Relaxed structures from a DFT study of interstitial O near the interface of amorphous Al2O3 on amorphous InGaZnO4

They can include metastable forms and reference structures, such as a clean host or a free molecule. Learned potentials proposed many of the starting structures, and made any amorphous part.

A periodic cell (Al104Ga40In40O317Zn40, charge -1, net moment 1 μB), relaxed in HSE06:
541
Lattice="11 11 0 -11 11 0 0 0 25.6374" pbc="T T T"
O -3.422 9.458 0.231
O 7.565 9.46 0.228
O 0.278 9.894 0.244
O 0.235 20.907 0.224
Ga -2.718 3.725 0.303
Ga -2.703 14.736 0.287
In 2.564 3.947 0.486
In 2.572 14.914 0.459
O -5.319 7.18 0.614
O 5.683 7.17 0.637
Zn -4.084 11.233 0.647
Zn 6.824 11.202 0.599
Zn -7.446 11.535 0.64
Zn 3.622 11.473 0.697
O -2.06 5.318 1.041
In -7.444 7.503 1.028
O -2.025 16.319 1.027
Ga 5.654 16.279 1.04
In -0.08 6.122 1.083
In 3.557 7.488 1.104
O 1.372 7.68 1.088
In -1.584 9.058 1.059
Ga -5.319 16.294 1.104
In -0.047 17.123 1.126
O 1.38 18.709 1.083
In -1.618 20.066 1.092
O -5.125 14.238 1.176
O 5.858 14.187 1.173
O 3.805 16.385 1.233
O 3.827 5.37 1.333
O -1.928 2.648 1.592
O 3.326 9.687 1.564
O -7.669 9.817 1.568
O -7.873 13.193 1.596
O 3.044 13.187 1.593
O -1.918 13.678 1.598
Zn -0.015 13.849 1.601
O 0.378 0.927 1.723
Zn -0.014 2.863 1.687
O 0.4 11.933 1.74
Zn -9.547 9.642 1.803
Zn 1.458 9.582 1.86
O 0.918 4.502 2.085
O 5.509 11.287 2.078
O 0.898 15.444 2.148
O -5.18 11.302 2.312
O -1.293 7.496 2.504
O -2.167 10.545 2.485
Ga 5.736 13.024 2.549
O -1.366 18.484 2.518
O 8.804 10.456 2.62
Ga -5.176 13.126 2.578
O -4.692 5.531 2.822
Zn -2.599 5.778 2.902
O -4.627 16.563 2.9
Zn -2.584 16.75 2.863
O -6.742 7.703 3.024
O 4.332 7.651 3.141
Ga -0.595 11.239 3.111
Ga 10.37 11.268 3.099
In -6.719 9.87 3.441
In 4.343 9.86 3.412
Ga -8.126 12.977 3.39
Ga 2.809 12.964 3.383
Zn -2.283 2.731 3.487
Zn -2.127 13.841 3.51
O 0.418 20.685 3.477
O 0.436 9.674 3.551
O 1.067 17.688 3.63
O 1.196 6.71 3.671
O 7.051 12.831 3.841
O -3.81 13.052 3.801
Ga 1.363 4.805 3.881
O 4.554 13.59 3.876
O -6.399 13.681 3.879
Zn 4.976 15.587 3.95
Ga 1.341 15.845 3.916
Ga -0.257 18.926 3.939
Ga -0.179 7.881 3.951
O 2.886 11.274 4.013
O 1.506 2.88 4.07
In -3.617 10.915 4.108
Zn -6.076 15.707 4.052
O -1.954 4.448 4.183
In -5.024 7.296 4.191
O -8.044 11.333 4.169
O -1.733 15.565 4.227
Zn 2.869 18.086 4.229
O -4.95 9.357 4.349
O 6.155 9.423 4.297
O 1.638 13.97 4.335
Zn 2.932 7.111 4.401
In 6.056 7.361 4.356
O -1.036 1.406 4.454
In 7.593 10.877 4.489
O -0.865 12.426 4.487
O 3.196 16.151 4.507
O 3.135 5.125 4.74
O -3.148 6.855 4.873
Zn -9.395 10.14 4.997
O -8.027 8.79 5.1
Zn 1.699 10.144 5.075
O 3.125 8.872 5.192
O -3.118 17.968 5.181
Zn 0.057 2.739 5.476
O 0.527 4.694 5.53
O -2.219 10.063 5.466
Ga 5.628 13.254 5.535
Ga -5.372 13.431 5.532
O 6.079 15.073 5.504
Zn 0.087 13.945 5.643
O -4.865 15.228 5.555
O -0.392 7.895 5.745
O -0.357 19.051 5.723
O 0.821 15.88 5.805
In -2.921 4.934 5.891
O 8.874 10.138 5.926
O -4.526 11.863 5.87
In -2.732 16.03 5.947
O -5.926 6.804 6.063
O 5.055 6.856 6.205
O 6.503 11.775 6.152
In 2.756 14.942 6.264
In -2.405 8.179 6.417
In -1.158 11.481 6.497
In 2.509 4.19 6.616
O 4.038 13.205 6.571
O -6.914 13.41 6.631
Zn 0.006 6.186 6.667
O -10.069 10.683 6.737
Zn 0.302 17.495 6.695
O 0.913 10.688 6.798
In -2.273 19.225 6.778
In -7.093 8.268 6.881
In 3.932 8.319 7.048
Zn -8.236 11.929 6.974
O -1.287 13.539 7.016
O 1.411 2.428 7.055
O -1.384 2.55 7.079
In 9.907 11.455 7.134
O 1.405 13.558 7.155
O -1.88 6.285 7.312
O -6.844 10.372 7.254
Zn 2.636 11.917 7.347
Zn -5.344 16.322 7.36
Zn 5.554 16.37 7.35
O -1.557 17.25 7.419
In -4.636 10.795 7.593
O 1.81 18.6 7.585
O 1.958 7.816 7.66
O -3.985 8.792 7.678
O -3.515 15.363 7.736
O -3.705 4.384 7.756
O 4.172 10.2 7.816
O 3.9 15.508 7.905
Ga 0.927 20.214 7.862
O 1.075 5.115 8
O 7.04 8.774 8.036
In 6.294 10.8 8.013
Ga 0.966 9.304 8.097
O -2.555 11.36 8.11
O 3.992 4.508 8.156
In -2.883 13.509 8.467
Ga -6.58 13.65 8.544
Ga 4.322 13.796 8.531
O -0.797 19.944 8.47
In 0.101 3.278 8.566
O 8.332 11.398 8.569
O -4.894 12.827 8.601
In 7.973 13.566 8.551
O -0.783 9.086 8.692
O 5.967 12.934 8.692
In 0.269 14.077 8.812
Zn -2.682 5.574 8.981
O -6.809 8.31 8.981
Zn -2.455 16.451 9.018
Zn 1.788 6.554 9.109
Ga -7.142 10.2 9.148
O -7.632 12.109 9.098
O 3.14 12.521 9.161
O -0.17 1.135 9.256
O -5.088 6.1 9.262
O -9.039 9.785 9.334
O -4.995 16.917 9.264
In -4.716 8.156 9.541
O 1.973 9.88 9.533
O -1.676 3.909 9.627
O -0.051 12.184 9.601
O -1.561 14.77 9.644
Zn 2.29 18.559 9.563
O -5.29 10.317 9.74
In 6.468 7.874 9.821
O 4.345 8.033 9.758
Ga 3.839 9.836 9.756
In -1.578 10.907 9.924
Zn -9.422 11.697 9.856
O 1.627 15.023 10.041
Ga 4.52 5.178 10.147
Ga -1.115 7.94 10.145
O 5.559 10.542 10.142
Ga -0.918 19.029 10.078
O 1.49 3.595 10.204
O -2.812 7.173 10.198
Zn 1.682 11.637 10.172
O -6.477 14.299 10.35
O -2.5 18.027 10.266
O 0.179 6.733 10.36
O 4.522 14.506 10.403
Ga 4.731 16.338 10.43
In 9.35 11.314 10.505
Zn -4.75 12.111 10.481
O 0.536 18.018 10.462
O 2.818 5.99 10.638
O -2.868 12.47 10.558
Zn 5.892 12.528 10.63
O 7.887 12.801 10.748
O 3.259 17.468 10.794
Ga 2.829 14.093 11.167
O -1.291 9.4 11.316
O -1.196 20.447 11.29
In 1.041 5.282 11.558
O -8.918 12.366 11.587
Ga -7.363 13.298 11.607
In -1.918 3.17 11.675
Ga 4.176 7.554 11.705
In -1.774 13.837 11.693
In 1.164 16.38 11.661
O 5.061 5.882 11.824
O 3.482 9.518 11.804
O 2.154 12.508 11.772
O -7.591 9.38 11.874
Zn -3.539 6.463 11.991
Ga -6.758 7.551 12.018
O 6.001 8.365 12.007
O -5.081 8.49 12.017
O -5.556 5.964 12.079
O -5.818 12.205 12.099
Zn -2.722 17.344 12.114
Zn 5.26 10.347 12.292
O -0.047 14.706 12.295
O -0.134 3.771 12.354
Zn -5.961 10.307 12.425
O 5.204 12.292 12.379
O -2.805 15.544 12.401
O -0.886 1.064 12.502
O -2.904 4.751 12.485
O 2.816 15.326 12.536
O -0.912 12.142 12.837
Ga 0.913 1.256 12.979
Ga -1.186 8.998 13.111
Ga 0.931 12.283 13.097
Ga -1.091 20.056 13.105
O -7.097 14.156 13.167
Zn 4.323 5.02 13.347
O -2.691 7.835 13.264
O 0.565 8.279 13.335
Ga -8.691 9.128 13.349
Ga 2.355 9.172 13.266
O -2.54 18.861 13.261
O 3.279 7.437 13.353
Zn 4.341 15.916 13.476
O 3.282 18.387 13.549
O 0.578 19.305 13.481
O 0.955 5.529 13.661
O -3.452 13.27 13.689
Ga -5.375 13.387 13.682
O 0.416 16.669 13.676
Ga 6.741 8.397 13.751
Ga -4.306 8.499 13.82
Ga 5.976 13.093 13.762
O 7.848 13.293 13.805
O 1.527 10.739 13.908
O -9.477 10.781 13.894
Al -3.256 4.17 14.106
O -4.782 10.248 14.075
O 6.373 10.177 14.06
O 5.889 14.891 14.069
Al 0.072 14.991 14.09
Al -3.172 15.092 14.07
Al 0.091 4.045 14.151
O -4.99 15.21 14.21
O 0.936 2.491 14.303
O 1.034 13.541 14.367
Al 0.742 7.002 14.56
O -1.49 10.006 14.599
O 9.571 10.056 14.589
Al 0.596 18.008 14.722
In 9.3 12.134 14.782
In -1.827 12.182 14.754
O -1.558 3.976 14.87
O -1.556 14.622 14.852
O -3.306 16.66 15.036
O -3.55 5.652 15.096
O 3.169 9.249 15.057
O -7.904 9.274 15.133
Al 3.698 7.523 15.238
O 5.775 7.542 15.16
O 4.108 5.714 15.264
O -5.233 7.672 15.271
Al -7.372 7.544 15.359
O 5.396 12.471 15.434
O -5.743 12.575 15.362
O 4.14 16.746 15.382
O -0.752 7.23 15.479
Al -5.098 16.529 15.549
Al 1.99 10.431 15.649
Al -9.076 10.487 15.643
Al -4.868 11.051 15.64
O 2.017 6.851 15.722
Al 6.242 10.92 15.66
O 1.971 17.779 15.745
O -0.786 18.328 15.744
O 3.04 3.443 15.9
Al -5.174 5.766 15.892
O 3.104 14.429 15.851
O 0.668 4.302 16.037
Al -2.296 6.513 16.024
Al -1.105 8.979 15.989
Al 1.4 2.551 16.077
Al 2.463 5.108 16.062
Al 1.429 13.534 16.106
O 0.676 15.288 16.071
Al 2.466 16.067 16.108
Al -1.184 20.07 16.084
O 7.869 11.349 16.223
O -3.226 11.423 16.193
Al -2.362 17.579 16.216
O 8.163 8.366 16.35
O -8.768 12.032 16.323
O 2.267 12.004 16.305
O -0.497 1.938 16.406
O -2.728 8.257 16.386
O 0.512 9.636 16.367
Al 4.63 13.791 16.435
O 0.466 20.741 16.393
O -0.433 12.882 16.539
Al -6.437 13.823 16.479
Al -1.2 3.621 16.68
O 5.549 9.74 16.75
Al -1.157 14.566 16.706
O -5.448 9.821 16.788
O -5.263 15.151 16.806
O 5.749 15.155 16.815
Al 6.48 8.175 16.898
Al -4.426 8.291 16.935
O -2.062 5.203 17.218
O 8.074 13.86 17.238
O -1.987 16.144 17.23
O -7.06 7.712 17.295
O 4.03 7.667 17.275
O -2.916 13.862 17.273
O -4.174 17.384 17.316
O -4.359 6.454 17.412
Al -3.711 4.38 17.639
Al -3.706 15.405 17.613
O -8.261 10.209 17.728
O 2.755 10.16 17.668
O 2.5 5.258 17.836
Al 4.223 9.319 17.825
Al -6.793 9.357 17.835
Al -3.104 12.201 17.785
Al 7.906 12.195 17.77
O 4.31 12.955 17.933
O 2.523 16.241 17.873
O -6.723 12.965 17.968
O 1.513 2.613 18.064
Al 1.009 9.586 18.086
Al 2.653 12.064 18.137
O 1.58 13.604 18.058
Al 0.997 20.624 18.095
Al -8.38 12.081 18.166
Al 2.779 6.907 18.315
Al 2.731 17.908 18.344
O -0.684 3.551 18.494
O -0.634 14.529 18.526
Al 1.158 4.348 18.645
O 1.41 7.957 18.572
O -0.766 9.114 18.6
O 6.496 11.546 18.623
Al -0.093 12.79 18.59
O 1.375 18.982 18.559
O -0.799 20.136 18.561
Al -0.11 1.842 18.696
O 6.694 8.48 18.692
O -4.227 8.565 18.712
O -4.514 11.581 18.659
O -1.671 11.82 18.738
Al 1.171 15.314 18.666
O -10.134 11.248 18.845
O 0.901 11.219 18.813
O 9.331 11.865 18.757
O 0.114 5.778 18.896
O 0.154 16.77 18.937
Al -3.775 17.797 19.143
Al -1.546 5.093 19.229
Al -3.784 6.844 19.157
Al -1.515 16.066 19.202
O -3.516 4.776 19.346
Al -0.284 7.467 19.297
O -3.521 15.778 19.336
O -2.034 17.865 19.291
Al -0.29 18.468 19.272
O -2.049 6.875 19.363
Al -5.886 12.538 19.495
Al 5.131 12.527 19.462
O -6.439 9.376 19.626
O 4.55 9.368 19.618
Al 9.494 10.343 19.644
Al -1.511 10.325 19.658
Al -4.614 10.012 19.799
Al 6.381 9.974 19.768
O 3.495 6.745 19.928
O -7.676 11.912 19.914
O 3.353 11.896 19.871
O 3.469 17.766 19.948
O 1.894 4.266 20.337
O -5.039 6.425 20.349
O 5.973 6.408 20.354
O 0.472 12.924 20.426
O 6 13.829 20.428
O 1.904 15.247 20.354
O 0.452 1.952 20.466
O -3 10.216 20.512
O 8.001 10.159 20.465
O -5.003 13.827 20.459
Al -6.148 7.794 20.738
Al 4.86 7.78 20.729
Al -10.023 11.229 20.73
Al 0.981 11.217 20.712
O -8.949 9.775 20.84
O 2.066 9.768 20.838
Al -4.827 15.645 20.788
Al 6.164 15.652 20.782
O -1.215 4.723 20.943
Al -7.255 10.478 20.949
Al 3.751 10.482 20.919
O -5.433 11.381 20.888
O 5.589 11.376 20.858
O -1.234 15.736 20.937
Al 2.969 5.498 21.05
O 0.12 7.491 21.02
O 0.098 18.511 21.004
O -0.552 10.4 21.088
Al 2.958 16.495 21.054
O -0.568 21.421 21.087
O -4.792 8.816 21.446
O 6.201 8.81 21.437
Al 1.319 3.032 21.481
Al 1.31 13.999 21.472
O 4.385 4.585 21.63
O 4.386 15.592 21.624
Al 0.067 5.795 21.82
Al 1.674 8.187 21.776
Al -4.393 12.687 21.818
Al 6.609 12.689 21.792
Al 0.053 16.804 21.795
Al 1.653 19.195 21.767
O 3.622 8.244 21.995
O -7.384 8.29 21.991
O 1.84 6.292 22.143
Al -3.4 9.641 22.129
Al 7.605 9.63 22.103
O 1.823 17.306 22.134
O -2.727 13.352 22.242
O 8.272 13.36 22.225
O -3.808 4.876 22.295
O -3.8 15.862 22.303
Al -2.122 4.22 22.389
Al -2.114 15.209 22.388
O -9.995 11.487 22.531
O 1.015 11.486 22.529
O -8.303 13.478 22.51
O 2.7 13.46 22.5
O 0.442 3.994 22.632
O 0.435 14.981 22.619
O 3.865 10.932 22.712
O -7.137 10.952 22.754
Al -0.379 10.255 22.87
Al -6.848 14.39 22.918
Al 4.153 14.378 22.894
Al -0.399 21.26 22.869
O -1.939 9.084 22.973
O 9.055 9.08 22.971
O -4.001 11.123 23.002
O 7.004 11.114 22.968
O -1.224 5.952 23.074
O -5.387 13.413 23.124
O 5.627 13.433 23.087
O -1.211 16.955 23.077
O 0.779 8.875 23.273
Al -8.533 11.871 23.309
Al 2.484 11.853 23.313
O 0.754 19.876 23.265
O 5.042 6.446 23.581
O -5.97 6.478 23.562
Al -6.852 7.944 23.617
Al 4.147 7.903 23.628
Al -4.433 5.766 23.703
Al -1.731 7.472 23.745
Al 5.357 10.817 23.663
Al -5.644 10.856 23.716
Al -4.416 16.755 23.713
Al 8.697 12.734 23.845
Al -1.726 18.471 23.757
Al -2.288 12.719 23.856
O -1.688 3.543 24.184
O -3.426 7.169 24.178
O -5.63 9.15 24.234
O 5.371 9.125 24.222
O -0.997 11.523 24.172
O 9.988 11.541 24.159
O -1.677 14.537 24.187
O -3.419 18.162 24.192
Al 0.1 3.907 24.324
Al 0.106 14.904 24.312
O -6.934 14.494 24.682
O 4.068 14.484 24.657
O 2.82 19.07 24.735
O 2.837 8.021 24.757
Al 1.057 8.391 25.004
O -8.874 11.523 24.956
O 2.177 11.503 24.97
Al 5.715 13.647 24.991
Al -5.277 13.67 25.018
Al 1.022 19.407 24.998
O -4.339 4.6 25.081
O 5.18 11.822 25.109
O 7.495 12.957 25.147
O -4.314 15.598 25.087
O 1.004 5.132 25.163
O -0.743 7.672 25.201
Al -4.447 8.222 25.185
Al 6.546 8.208 25.191
O -5.796 11.826 25.203
O -3.489 12.957 25.163
O 0.996 16.11 25.198
O -0.748 18.668 25.223
O 0.566 2.562 25.348
O 0.587 13.539 25.314
Al 0.421 0.739 25.498
Al 0.472 11.712 25.506
